Relaxed structures from a DFT study of Al substituting for Sc at the Σ11 (113)[1-10] symmetric tilt grain boundary in L12 Al3Sc

They can include metastable forms and reference structures, such as a clean host or a free molecule. Learned potentials proposed many of the starting structures, and made any amorphous part.

A periodic cell (133 Al and 43 Sc atoms), relaxed in r2SCAN with the first 24 atoms held:
176
Lattice="11.5587 0 0 -2.8897 9.5839 0 0 0 27.6791" pbc="T T T"
Al 4.335 4.705 0
Al 10.114 4.705 0
Sc 1.445 4.833 0
Sc 7.224 4.833 0
Al 0.033 9.565 0
Al 2.856 9.565 0
Al 5.812 9.565 0
Al 8.636 9.565 0
Al -0.01 2.573 1.354
Al 2.9 2.573 1.354
Al 5.769 2.573 1.354
Al 8.679 2.573 1.354
Al 1.445 7.404 1.386
Al 7.224 7.404 1.386
Sc -1.445 7.397 1.471
Sc 4.335 7.397 1.471
Sc -1.445 7.397 26.208
Sc 4.335 7.397 26.208
Al -0.01 2.573 26.325
Al 2.9 2.573 26.325
Al 5.769 2.573 26.325
Al 8.679 2.573 26.325
Al 1.445 7.404 26.293
Al 7.224 7.404 26.293
Sc 4.334 0.411 2.617
Sc 10.113 0.412 2.619
Al 1.445 0.465 2.564
Al 7.224 0.465 2.565
Al 0.008 5.19 2.557
Al 2.884 5.19 2.558
Al 5.787 5.189 2.558
Al 8.662 5.189 2.557
Sc 1.446 3.048 3.842
Al 4.335 3.046 3.816
Sc 7.225 3.047 3.842
Al 10.115 3.048 3.816
Al 0.003 7.845 3.857
Al 2.888 7.845 3.859
Al 5.781 7.844 3.857
Al 8.667 7.845 3.857
Sc -1.444 5.66 5.043
Sc 4.336 5.657 5.05
Al 0.003 0.876 5.074
Al 2.886 0.873 5.076
Al 5.783 0.874 5.076
Al 8.667 0.875 5.075
Al 1.445 5.668 5.059
Al 7.226 5.666 5.056
Al -0.004 3.49 6.315
Al 2.889 3.49 6.317
Al 5.781 3.489 6.317
Al 8.675 3.49 6.315
Al -1.443 8.275 6.318
Sc 1.444 8.288 6.324
Al 4.335 8.277 6.319
Sc 7.225 8.283 6.314
Al 10.114 1.316 7.541
Al -0.004 6.095 7.542
Al 2.89 6.097 7.541
Al 5.781 6.097 7.543
Al 8.673 6.096 7.543
Sc 1.45 1.307 7.551
Al 4.334 1.317 7.556
Sc 7.221 1.311 7.55
Al 1.451 3.917 8.807
Sc 4.334 3.94 8.796
Al 7.218 3.921 8.811
Sc 10.113 3.924 8.824
Al 0.008 8.717 8.789
Al 2.884 8.717 8.789
Al 5.782 8.715 8.775
Al 8.667 8.715 8.777
Al 0.009 1.743 10.007
Al 2.899 1.749 10.043
Al 5.77 1.746 10.042
Al 8.662 1.742 10.008
Al -1.445 6.535 10.035
Sc 1.447 6.534 10.004
Al 4.335 6.525 10.037
Sc 7.222 6.543 10.01
Sc 4.354 9.147 11.224
Sc -1.464 9.159 11.224
Al 0.021 4.387 11.297
Al 2.906 4.357 11.327
Al 5.764 4.361 11.329
Al 8.649 4.392 11.298
Al 1.447 9.117 11.292
Al 7.223 9.129 11.29
Al 4.335 2.098 12.352
Sc 10.116 2.195 12.386
Al 1.51 2.181 12.488
Al 7.164 2.181 12.486
Al -0.004 7.008 12.479
Al 2.898 7.001 12.483
Al 5.772 7.002 12.492
Al 8.674 7.007 12.488
Al 0.028 0.027 13.843
Al 8.637 0.028 13.842
Sc 1.422 4.785 13.845
Sc 7.247 4.781 13.849
Al -1.446 4.874 13.839
Al 4.334 4.89 13.803
Al -0.049 9.573 13.811
Al 2.933 9.576 13.812
Al 1.415 2.192 15.215
Sc 4.327 2.207 15.158
Al 7.241 2.189 15.214
Al -0.024 7.009 15.19
Al 2.906 7.019 15.184
Al 5.765 7.028 15.186
Al 8.68 7.02 15.191
Sc 10.108 2.184 15.318
Al 1.441 9.147 16.347
Al 0.003 4.399 16.39
Al 2.888 4.394 16.356
Al 5.774 4.389 16.356
Al 8.661 4.396 16.393
Al 7.221 9.12 16.398
Sc -1.446 9.178 16.445
Sc 4.329 9.183 16.447
Al 2.893 1.753 17.646
Al 5.768 1.754 17.646
Al -1.447 6.545 17.647
Al 4.331 6.544 17.633
Al 0.003 1.746 17.687
Al 8.659 1.747 17.689
Sc 7.217 6.535 17.661
Sc 1.446 6.55 17.651
Al 1.444 3.927 18.872
Sc 4.332 3.936 18.862
Al 7.219 3.922 18.877
Sc 10.111 3.927 18.872
Al 0.002 8.722 18.889
Al 2.879 8.723 18.888
Al 5.779 8.713 18.899
Al 8.664 8.713 18.9
Sc 1.446 1.315 20.13
Al 4.332 1.32 20.125
Sc 7.218 1.312 20.13
Al 10.112 1.316 20.148
Al -0.003 6.1 20.13
Al 2.887 6.099 20.127
Al 5.775 6.097 20.131
Al 8.669 6.098 20.135
Al -0.002 3.495 21.365
Al 2.89 3.495 21.361
Al 5.776 3.494 21.362
Al 8.667 3.494 21.367
Al -1.446 8.277 21.355
Sc 1.443 8.285 21.359
Al 4.331 8.277 21.355
Sc 7.221 8.28 21.366
Al 0.002 0.876 22.603
Al 2.886 0.877 22.601
Al 5.782 0.877 22.601
Al 8.664 0.877 22.603
Sc -1.446 5.662 22.631
Al 1.443 5.669 22.619
Sc 4.332 5.662 22.626
Al 7.223 5.667 22.623
Sc 1.444 3.05 23.838
Sc 7.222 3.049 23.839
Al 0.002 7.846 23.82
Al 2.887 7.845 23.82
Al 5.78 7.845 23.821
Al 8.666 7.845 23.822
Al 10.113 3.05 23.864
Al 4.333 3.05 23.862
Sc 4.335 0.413 25.058
Sc 10.113 0.412 25.06
Al 1.444 0.466 25.117
Al 7.223 0.467 25.117
Al 0.008 5.191 25.121
Al 2.881 5.192 25.12
Al 5.786 5.19 25.12
Al 8.659 5.191 25.122

A periodic cell (133 Al and 43 Sc atoms), relaxed in r2SCAN with the first 24 atoms held:
176
Lattice="11.5587 0 0 -2.8897 9.5839 0 0 0 27.6791" pbc="T T T"
Al 4.335 4.705 0
Al 10.114 4.705 0
Sc 1.445 4.833 0
Sc 7.224 4.833 0
Al 0.033 9.565 0
Al 2.856 9.565 0
Al 5.812 9.565 0
Al 8.636 9.565 0
Al -0.01 2.573 1.354
Al 2.9 2.573 1.354
Al 5.769 2.573 1.354
Al 8.679 2.573 1.354
Al 1.445 7.404 1.386
Al 7.224 7.404 1.386
Sc -1.445 7.397 1.471
Sc 4.335 7.397 1.471
Sc -1.445 7.397 26.208
Sc 4.335 7.397 26.208
Al -0.01 2.573 26.325
Al 2.9 2.573 26.325
Al 5.769 2.573 26.325
Al 8.679 2.573 26.325
Al 1.445 7.404 26.293
Al 7.224 7.404 26.293
Sc 4.334 0.413 2.618
Sc 10.114 0.411 2.618
Al 1.445 0.464 2.564
Al 7.224 0.464 2.559
Al 0.008 5.189 2.555
Al 2.883 5.192 2.559
Al 5.787 5.19 2.56
Al 8.662 5.189 2.555
Sc 1.445 3.047 3.833
Sc 7.225 3.042 3.841
Al 10.117 3.048 3.81
Al 4.333 3.051 3.814
Al 0.002 7.844 3.853
Al 2.887 7.844 3.856
Al 5.782 7.843 3.855
Al 8.668 7.843 3.853
Sc -1.443 5.659 5.044
Al 0.006 0.872 5.072
Al 2.884 0.873 5.074
Al 5.777 0.871 5.071
Al 8.671 0.869 5.07
Al 1.447 5.664 5.055
Sc 4.335 5.665 5.058
Al 7.224 5.667 5.054
Al 0.001 3.49 6.307
Al 2.888 3.491 6.307
Al 5.775 3.495 6.307
Al 8.677 3.493 6.307
Al -1.443 8.274 6.315
Sc 1.448 8.279 6.311
Al 4.335 8.28 6.332
Sc 7.222 8.28 6.308
Sc 1.444 1.302 7.549
Al 4.344 1.307 7.54
Sc 7.225 1.321 7.503
Al 10.104 1.307 7.54
Al -0.001 6.099 7.532
Al 2.892 6.101 7.548
Al 5.777 6.101 7.549
Al 8.67 6.098 7.532
Al 1.447 3.92 8.786
Sc 4.336 3.925 8.796
Al 7.222 3.906 8.79
Sc 10.112 3.931 8.805
Al 0.014 8.713 8.776
Al 5.739 8.723 8.848
Al 8.657 8.709 8.777
Al 2.932 8.728 8.851
Al -0.004 1.742 9.991
Al 2.894 1.746 9.994
Al 5.813 1.695 10.013
Al 8.635 1.69 10.011
Al -1.446 6.545 10.032
Sc 1.424 6.529 9.992
Sc 7.244 6.511 9.992
Al 4.335 6.597 10.055
Sc -1.444 9.179 11.22
Al 0.008 4.404 11.285
Al 2.882 4.418 11.27
Al 5.783 4.409 11.277
Al 8.665 4.396 11.291
Al 1.484 9.132 11.279
Al 7.186 9.12 11.275
Al 4.337 9.229 11.442
Al 1.447 2.184 12.442
Sc 4.318 2.24 12.377
Al 7.226 2.184 12.443
Sc 10.132 2.213 12.376
Al 5.769 7.046 12.443
Al 2.899 7.05 12.444
Al -0.005 7.024 12.477
Al 8.676 7.019 12.476
Al 0.039 0.022 13.832
Al 2.851 0.025 13.828
Al 5.79 0.035 13.846
Al 8.653 0.034 13.848
Sc 1.446 4.755 13.828
Sc 7.223 4.76 13.835
Al -1.444 4.887 13.834
Al 4.333 4.907 13.833
Al 1.44 2.185 15.218
Al 7.219 2.193 15.222
Al -0.011 7.019 15.175
Al 2.898 7.021 15.158
Al 5.767 7.021 15.158
Al 8.679 7.02 15.176
Sc 4.331 2.196 15.307
Sc 10.106 2.196 15.307
Al 0.008 4.402 16.382
Al 2.878 4.404 16.382
Al 5.784 4.404 16.382
Al 8.66 4.406 16.386
Al 1.44 9.132 16.391
Al 7.225 9.13 16.392
Sc 4.331 9.184 16.43
Sc -1.446 9.178 16.454
Al -1.446 6.543 17.645
Al 4.333 6.549 17.632
Al 0.001 1.748 17.686
Al 2.884 1.749 17.687
Al 8.662 1.749 17.688
Al 5.781 1.752 17.687
Sc 1.444 6.548 17.659
Sc 7.222 6.547 17.659
Al 1.443 3.93 18.883
Sc 4.333 3.936 18.869
Al 7.221 3.927 18.884
Sc 10.112 3.933 18.873
Al 0.001 8.716 18.902
Al 2.886 8.718 18.897
Al 5.778 8.717 18.897
Al 8.663 8.717 18.902
Sc 1.443 1.311 20.14
Al 4.334 1.32 20.147
Sc 7.223 1.313 20.141
Al 10.112 1.319 20.148
Al -0.002 6.099 20.137
Al 2.889 6.101 20.135
Al 5.776 6.101 20.135
Al 8.668 6.099 20.137
Al -0.002 3.497 21.369
Al 2.89 3.497 21.369
Al 5.777 3.497 21.369
Al 8.668 3.497 21.37
Al -1.446 8.275 21.361
Sc 1.443 8.283 21.368
Al 4.333 8.275 21.358
Sc 7.222 8.282 21.368
Al 0.003 0.876 22.608
Al 2.886 0.877 22.607
Al 5.782 0.877 22.606
Al 8.665 0.877 22.607
Sc -1.446 5.662 22.635
Al 1.444 5.669 22.625
Sc 4.333 5.663 22.634
Al 7.223 5.668 22.625
Sc 1.444 3.05 23.841
Sc 7.223 3.049 23.841
Al 0.001 7.846 23.823
Al 2.886 7.845 23.824
Al 5.781 7.846 23.824
Al 8.666 7.845 23.824
Al 4.333 3.051 23.866
Al 10.113 3.05 23.867
Sc 4.335 0.413 25.062
Sc 10.113 0.412 25.062
Al 1.444 0.466 25.12
Al 7.224 0.467 25.12
Al 0.008 5.19 25.123
Al 2.88 5.191 25.123
Al 5.786 5.189 25.123
Al 8.66 5.191 25.124

A periodic cell (133 Al and 43 Sc atoms), relaxed in r2SCAN with the first 24 atoms held:
176
Lattice="11.5587 0 0 -2.8897 9.5839 0 0 0 27.6791" pbc="T T T"
Al 4.335 4.705 0
Al 10.114 4.705 0
Sc 1.445 4.833 0
Sc 7.224 4.833 0
Al 0.033 9.565 0
Al 2.856 9.565 0
Al 5.812 9.565 0
Al 8.636 9.565 0
Al -0.01 2.573 1.354
Al 2.9 2.573 1.354
Al 5.769 2.573 1.354
Al 8.679 2.573 1.354
Al 1.445 7.404 1.386
Al 7.224 7.404 1.386
Sc -1.445 7.397 1.471
Sc 4.335 7.397 1.471
Sc -1.445 7.397 26.208
Sc 4.335 7.397 26.208
Al -0.01 2.573 26.325
Al 2.9 2.573 26.325
Al 5.769 2.573 26.325
Al 8.679 2.573 26.325
Al 1.445 7.404 26.293
Al 7.224 7.404 26.293
Sc 4.334 0.411 2.611
Sc 10.113 0.409 2.618
Al 1.446 0.465 2.558
Al 7.223 0.466 2.561
Al 0.01 5.189 2.551
Al 2.883 5.19 2.553
Al 5.787 5.189 2.554
Al 8.662 5.19 2.553
Sc 1.446 3.046 3.834
Al 4.336 3.047 3.81
Al 10.114 3.048 3.809
Sc 7.224 3.052 3.845
Al 0.005 7.842 3.854
Al 2.885 7.843 3.856
Al 5.779 7.84 3.851
Al 8.67 7.84 3.852
Sc -1.446 5.659 5.037
Sc 4.338 5.657 5.041
Al 0.006 0.875 5.066
Al 2.888 0.872 5.068
Al 5.779 0.872 5.069
Al 8.663 0.876 5.068
Al 1.446 5.664 5.051
Al 7.225 5.671 5.062
Al -0.001 3.492 6.297
Al 2.891 3.493 6.298
Al 5.778 3.495 6.313
Al 8.673 3.495 6.311
Al -1.454 8.269 6.319
Sc 1.444 8.272 6.321
Al 4.344 8.267 6.317
Sc 7.224 8.29 6.279
Sc 1.444 1.312 7.534
Al 4.336 1.31 7.523
Sc 7.226 1.306 7.528
Al 10.112 1.298 7.523
Al -0.01 6.086 7.537
Al 2.899 6.09 7.536
Al 5.807 6.102 7.581
Al 8.644 6.098 7.582
Al 1.445 3.925 8.787
Sc 4.313 3.912 8.785
Sc 10.136 3.893 8.786
Al 7.225 3.967 8.802
Al -0.005 8.712 8.776
Al 2.896 8.714 8.777
Al 5.807 8.67 8.79
Al 8.643 8.667 8.791
Al 0.008 1.732 9.99
Al 2.887 1.745 9.985
Al 8.665 1.745 9.982
Al 5.783 1.758 9.974
Al -1.492 6.532 10.025
Sc 1.445 6.543 10
Al 4.382 6.543 10.027
Al 7.224 6.536 10.058
Al 7.224 9.086 11.25
Sc -1.428 9.191 11.229
Sc 4.319 9.212 11.226
Al 0.008 4.4 11.269
Al 2.886 4.406 11.269
Al 5.812 4.44 11.26
Al 8.637 4.433 11.261
Al 1.446 9.125 11.271
Al 1.449 2.189 12.445
Sc 4.342 2.2 12.359
Sc 10.114 2.196 12.366
Al 7.23 2.202 12.456
Al -0.011 7.018 12.473
Al 2.902 7.022 12.47
Al 5.799 7.012 12.46
Al 8.649 7.005 12.462
Al 0.037 0.031 13.839
Al 2.856 0.029 13.835
Al 5.81 0.025 13.838
Al 8.631 0.028 13.838
Sc 1.445 4.765 13.814
Al -1.452 4.886 13.842
Al 4.341 4.894 13.839
Sc 7.225 4.755 13.87
Al 1.439 2.191 15.22
Al 7.218 2.19 15.232
Al -0.009 7.017 15.185
Al 2.894 7.021 15.184
Al 5.767 7.021 15.188
Al 8.679 7.018 15.19
Sc 4.33 2.2 15.304
Sc 10.106 2.199 15.304
Al 0.007 4.405 16.385
Al 2.876 4.406 16.386
Al 5.786 4.401 16.399
Al 8.659 4.402 16.4
Al 1.442 9.127 16.39
Al 7.222 9.13 16.392
Sc -1.448 9.181 16.45
Sc 4.333 9.181 16.451
Al -1.446 6.546 17.646
Al 4.332 6.545 17.644
Al 0 1.752 17.688
Al 2.883 1.751 17.687
Al 5.779 1.751 17.689
Al 8.664 1.751 17.692
Sc 1.443 6.547 17.676
Sc 7.222 6.548 17.673
Al 1.442 3.929 18.887
Sc 4.33 3.933 18.88
Al 7.221 3.928 18.891
Sc 10.113 3.935 18.883
Al -0.001 8.719 18.904
Al 2.886 8.719 18.904
Al 5.78 8.719 18.906
Al 8.663 8.721 18.906
Sc 1.444 1.315 20.143
Sc 7.222 1.312 20.146
Al -0.004 6.101 20.142
Al 2.89 6.1 20.143
Al 5.776 6.1 20.142
Al 8.667 6.101 20.143
Al 4.333 1.32 20.151
Al 10.112 1.321 20.152
Al -0.003 3.497 21.375
Al 2.889 3.496 21.375
Al 5.776 3.497 21.373
Al 8.669 3.496 21.375
Al -1.447 8.277 21.364
Sc 1.443 8.283 21.371
Al 4.333 8.277 21.365
Sc 7.222 8.284 21.373
Al 0.002 0.878 22.611
Al 2.885 0.878 22.61
Al 5.782 0.877 22.61
Al 8.665 0.878 22.611
Sc -1.446 5.663 22.637
Al 1.443 5.669 22.628
Sc 4.333 5.663 22.637
Al 7.223 5.668 22.628
Sc 1.444 3.05 23.844
Sc 7.223 3.05 23.844
Al 0.002 7.846 23.826
Al 2.887 7.845 23.826
Al 5.78 7.846 23.826
Al 8.666 7.846 23.826
Al 4.333 3.051 23.869
Al 10.113 3.05 23.87
Sc 4.334 0.412 25.063
Sc 10.113 0.413 25.063
Al 1.444 0.467 25.121
Al 7.224 0.468 25.122
Al 0.008 5.191 25.125
Al 2.88 5.191 25.125
Al 5.787 5.189 25.124
Al 8.66 5.191 25.125

A periodic cell (133 Al and 43 Sc atoms), relaxed in r2SCAN with the first 24 atoms held:
176
Lattice="11.5587 0 0 -2.8897 9.5839 0 0 0 27.6791" pbc="T T T"
Al 4.335 4.705 0
Al 10.114 4.705 0
Sc 1.445 4.833 0
Sc 7.224 4.833 0
Al 0.033 9.565 0
Al 2.856 9.565 0
Al 5.812 9.565 0
Al 8.636 9.565 0
Al -0.01 2.573 1.354
Al 2.9 2.573 1.354
Al 5.769 2.573 1.354
Al 8.679 2.573 1.354
Al 1.445 7.404 1.386
Al 7.224 7.404 1.386
Sc -1.445 7.397 1.471
Sc 4.335 7.397 1.471
Sc -1.445 7.397 26.208
Sc 4.335 7.397 26.208
Al -0.01 2.573 26.325
Al 2.9 2.573 26.325
Al 5.769 2.573 26.325
Al 8.679 2.573 26.325
Al 1.445 7.404 26.293
Al 7.224 7.404 26.293
Sc 4.334 0.411 2.616
Sc 10.114 0.412 2.615
Al 1.445 0.465 2.558
Al 7.225 0.466 2.559
Al 0.008 5.19 2.553
Al 2.883 5.19 2.553
Al 5.788 5.19 2.552
Al 8.662 5.191 2.552
Sc 1.446 3.047 3.832
Al 4.336 3.05 3.809
Sc 7.226 3.049 3.835
Al 10.115 3.05 3.809
Al 0.003 7.844 3.853
Al 2.887 7.845 3.853
Al 5.783 7.844 3.852
Al 8.667 7.844 3.852
Sc -1.445 5.662 5.042
Al 1.446 5.665 5.048
Sc 4.337 5.66 5.04
Al 7.226 5.667 5.049
Al 0.004 0.877 5.069
Al 2.888 0.876 5.071
Al 5.782 0.875 5.067
Al 8.667 0.875 5.067
Al 0.001 3.493 6.302
Al 2.891 3.492 6.303
Al 5.781 3.493 6.301
Al 8.67 3.494 6.302
Al -1.445 8.276 6.316
Sc 1.446 8.278 6.309
Al 4.338 8.274 6.311
Sc 7.225 8.281 6.302
Sc 1.445 1.314 7.544
Al 4.335 1.319 7.523
Sc 7.227 1.309 7.533
Al 10.116 1.315 7.526
Al -0.004 6.093 7.534
Al 2.896 6.094 7.532
Al 5.782 6.096 7.536
Al 8.67 6.097 7.538
Al 1.445 3.927 8.794
Sc 4.336 3.932 8.791
Al 7.226 3.923 8.791
Sc 10.115 3.929 8.793
Al 0.001 8.72 8.771
Al 2.891 8.718 8.769
Al 5.788 8.713 8.77
Al 8.665 8.714 8.773
Al 5.784 1.748 9.98
Al 8.672 1.747 9.984
Al 0.002 1.753 9.993
Al 2.889 1.754 9.992
Al -1.438 6.537 10.033
Al 4.33 6.537 10.032
Sc 7.225 6.535 10.017
Sc 1.446 6.554 9.98
Sc -1.443 9.184 11.222
Sc 4.335 9.181 11.217
Al 0.026 4.413 11.322
Al 2.865 4.413 11.321
Al 5.784 4.39 11.285
Al 8.67 4.39 11.286
Al 1.444 9.118 11.277
Al 7.228 9.114 11.284
Sc 4.351 2.166 12.364
Sc 10.106 2.168 12.369
Al 1.451 2.224 12.466
Al 7.228 2.187 12.452
Al 0.019 6.987 12.489
Al 2.871 6.988 12.487
Al 5.758 7.004 12.491
Al 8.695 7 12.492
Al 0.052 0.019 13.839
Al 2.848 0.026 13.838
Al 5.811 0.007 13.839
Al 8.62 0.001 13.838
Al 1.439 4.702 13.837
Sc 7.223 4.759 13.839
Al -1.378 4.862 13.838
Al 4.262 4.869 13.836
Al 1.438 2.225 15.209
Al 7.216 2.187 15.225
Al 0.014 6.987 15.189
Al 2.867 6.99 15.189
Al 5.754 7.004 15.185
Al 8.692 7.001 15.185
Sc 4.339 2.167 15.312
Sc 10.094 2.169 15.309
Al 0.021 4.413 16.356
Al 2.857 4.415 16.354
Al 5.78 4.39 16.392
Al 8.664 4.392 16.393
Al 1.439 9.118 16.398
Al 7.224 9.114 16.391
Sc -1.448 9.185 16.455
Sc 4.331 9.181 16.459
Al -1.442 6.538 17.645
Al 4.326 6.539 17.645
Al 5.777 1.75 17.696
Al 8.667 1.746 17.695
Al -0.005 1.754 17.683
Al 2.884 1.754 17.686
Sc 7.221 6.536 17.66
Sc 1.442 6.555 17.698
Al 1.441 3.928 18.883
Sc 4.331 3.932 18.885
Al 7.221 3.924 18.886
Sc 10.111 3.929 18.885
Al -0.005 8.72 18.906
Al 2.887 8.719 18.908
Al 5.782 8.713 18.907
Al 8.661 8.715 18.905
Sc 1.441 1.316 20.133
Sc 7.223 1.31 20.145
Al -0.008 6.094 20.144
Al 2.891 6.093 20.145
Al 5.778 6.097 20.141
Al 8.665 6.097 20.14
Al 4.331 1.319 20.154
Al 10.112 1.316 20.153
Al -0.002 3.494 21.375
Al 2.886 3.494 21.375
Al 5.777 3.494 21.376
Al 8.667 3.494 21.376
Al -1.45 8.276 21.362
Sc 1.443 8.277 21.368
Al 4.334 8.274 21.366
Sc 7.222 8.281 21.376
Al 0.002 0.877 22.609
Al 2.886 0.877 22.608
Al 5.78 0.875 22.611
Al 8.665 0.876 22.611
Sc -1.448 5.662 22.637
Al 1.443 5.665 22.63
Sc 4.334 5.66 22.638
Al 7.222 5.667 22.629
Sc 1.443 3.048 23.846
Sc 7.223 3.049 23.844
Al 0.001 7.845 23.825
Al 2.887 7.844 23.825
Al 5.78 7.845 23.826
Al 8.666 7.844 23.827
Al 4.333 3.049 23.869
Al 10.113 3.05 23.869
Sc 4.333 0.411 25.063
Sc 10.114 0.412 25.063
Al 1.444 0.466 25.122
Al 7.223 0.467 25.122
Al 0.008 5.19 25.125
Al 2.88 5.191 25.126
Al 5.786 5.189 25.126
Al 8.659 5.191 25.126

A periodic cell (132 Al and 44 Sc atoms), relaxed in r2SCAN with the first 24 atoms held:
176
Lattice="11.5587 0 0 -2.8897 9.5839 0 0 0 27.6791" pbc="T T T"
Al 4.335 4.705 0
Al 10.114 4.705 0
Sc 1.445 4.833 0
Sc 7.224 4.833 0
Al 0.033 9.565 0
Al 2.856 9.565 0
Al 5.812 9.565 0
Al 8.636 9.565 0
Al -0.01 2.573 1.354
Al 2.9 2.573 1.354
Al 5.769 2.573 1.354
Al 8.679 2.573 1.354
Al 1.445 7.404 1.386
Al 7.224 7.404 1.386
Sc -1.445 7.397 1.471
Sc 4.335 7.397 1.471
Sc -1.445 7.397 26.208
Sc 4.335 7.397 26.208
Al -0.01 2.573 26.325
Al 2.9 2.573 26.325
Al 5.769 2.573 26.325
Al 8.679 2.573 26.325
Al 1.445 7.404 26.293
Al 7.224 7.404 26.293
Sc 4.334 0.412 2.616
Sc 10.113 0.412 2.616
Al 1.445 0.466 2.558
Al 7.224 0.466 2.558
Al 0.008 5.19 2.553
Al 2.883 5.19 2.553
Al 5.787 5.189 2.554
Al 8.662 5.19 2.553
Sc 1.446 3.048 3.835
Sc 7.225 3.048 3.835
Al 4.335 3.05 3.809
Al 10.114 3.05 3.809
Al 0.003 7.844 3.852
Al 2.887 7.845 3.853
Al 5.782 7.844 3.852
Al 8.666 7.845 3.853
Sc -1.444 5.661 5.04
Sc 4.335 5.661 5.041
Al 7.225 5.667 5.05
Al 0.003 0.876 5.068
Al 2.886 0.875 5.069
Al 5.782 0.876 5.068
Al 8.666 0.875 5.069
Al 1.446 5.667 5.05
Al -0.001 3.494 6.304
Al 2.892 3.494 6.304
Al 5.778 3.494 6.304
Al 8.671 3.494 6.304
Al -1.444 8.275 6.312
Sc 1.445 8.281 6.305
Al 4.335 8.275 6.312
Sc 7.224 8.281 6.305
Sc 1.445 1.31 7.534
Al 4.335 1.316 7.527
Sc 7.225 1.31 7.534
Al 10.114 1.316 7.527
Al -0.002 6.098 7.534
Al 2.892 6.098 7.535
Al 5.778 6.098 7.535
Al 8.671 6.098 7.535
Al 1.445 3.924 8.788
Sc 4.335 3.93 8.798
Al 7.224 3.924 8.789
Sc 10.114 3.93 8.798
Al 0.004 8.716 8.77
Al 2.887 8.716 8.771
Al 5.783 8.716 8.77
Al 8.667 8.716 8.771
Al 0.004 1.747 9.986
Al 2.887 1.747 9.987
Al 5.783 1.746 9.986
Al 8.667 1.747 9.988
Al -1.445 6.541 10.03
Sc 1.445 6.543 10.003
Al 4.335 6.54 10.03
Sc 7.224 6.544 10.004
Sc -1.444 9.179 11.223
Sc 4.335 9.178 11.223
Al 0.008 4.401 11.285
Al 2.882 4.402 11.285
Al 5.788 4.402 11.286
Al 8.661 4.402 11.285
Al 1.445 9.125 11.28
Al 7.224 9.126 11.281
Sc 4.337 2.195 12.369
Sc 10.116 2.196 12.368
Al 1.447 2.188 12.453
Al 7.228 2.187 12.453
Al -0.008 7.018 12.485
Al 2.899 7.015 12.485
Al 5.77 7.017 12.485
Al 8.677 7.017 12.486
Al 0.033 0.024 13.84
Al 2.854 0.022 13.838
Al 5.813 0.023 13.839
Al 8.633 0.024 13.838
Sc 1.445 4.761 13.839
Sc 7.224 4.761 13.839
Al -1.445 4.888 13.837
Al 4.334 4.887 13.838
Al 1.439 2.188 15.226
Al 7.219 2.188 15.225
Al -0.011 7.017 15.192
Al 2.897 7.018 15.192
Al 5.769 7.019 15.192
Al 8.677 7.017 15.192
Sc 4.328 2.195 15.309
Sc 10.108 2.196 15.309
Al 0.006 4.401 16.391
Al 2.879 4.403 16.392
Al 5.786 4.401 16.39
Al 8.659 4.403 16.393
Al 1.442 9.125 16.396
Al 7.222 9.126 16.395
Sc -1.447 9.179 16.455
Sc 4.332 9.18 16.455
Al -1.447 6.542 17.649
Al 4.333 6.542 17.648
Al -0.001 1.747 17.691
Al 2.885 1.746 17.692
Al 5.778 1.747 17.691
Al 8.664 1.746 17.691
Sc 1.443 6.543 17.673
Sc 7.222 6.543 17.673
Al 1.443 3.924 18.888
Sc 4.333 3.93 18.88
Al 7.222 3.924 18.888
Sc 10.112 3.93 18.88
Al 0.001 8.715 18.907
Al 2.885 8.716 18.907
Al 5.78 8.716 18.907
Al 8.664 8.716 18.907
Sc 1.443 1.311 20.144
Sc 7.223 1.311 20.144
Al -0.003 6.097 20.143
Al 2.889 6.097 20.143
Al 5.776 6.097 20.143
Al 8.669 6.097 20.143
Al 4.333 1.317 20.152
Al 10.112 1.317 20.153
Al -0.003 3.494 21.374
Al 2.89 3.494 21.374
Al 5.777 3.494 21.373
Al 8.669 3.494 21.374
Al -1.446 8.274 21.364
Sc 1.443 8.281 21.373
Al 4.333 8.274 21.365
Sc 7.222 8.281 21.373
Al 0.002 0.876 22.61
Al 2.886 0.876 22.61
Al 5.782 0.875 22.61
Al 8.666 0.876 22.61
Sc -1.446 5.661 22.637
Al 1.444 5.667 22.629
Sc 4.333 5.661 22.638
Al 7.223 5.667 22.629
Sc 1.444 3.048 23.844
Sc 7.223 3.048 23.844
Al 0.001 7.845 23.826
Al 2.887 7.844 23.826
Al 5.781 7.845 23.826
Al 8.666 7.844 23.826
Al 4.334 3.05 23.869
Al 10.113 3.05 23.869
Sc 4.334 0.412 25.063
Sc 10.114 0.412 25.063
Al 1.445 0.467 25.122
Al 7.224 0.467 25.122
Al 0.008 5.189 25.125
Al 2.881 5.191 25.125
Al 5.787 5.189 25.125
Al 8.66 5.191 25.125
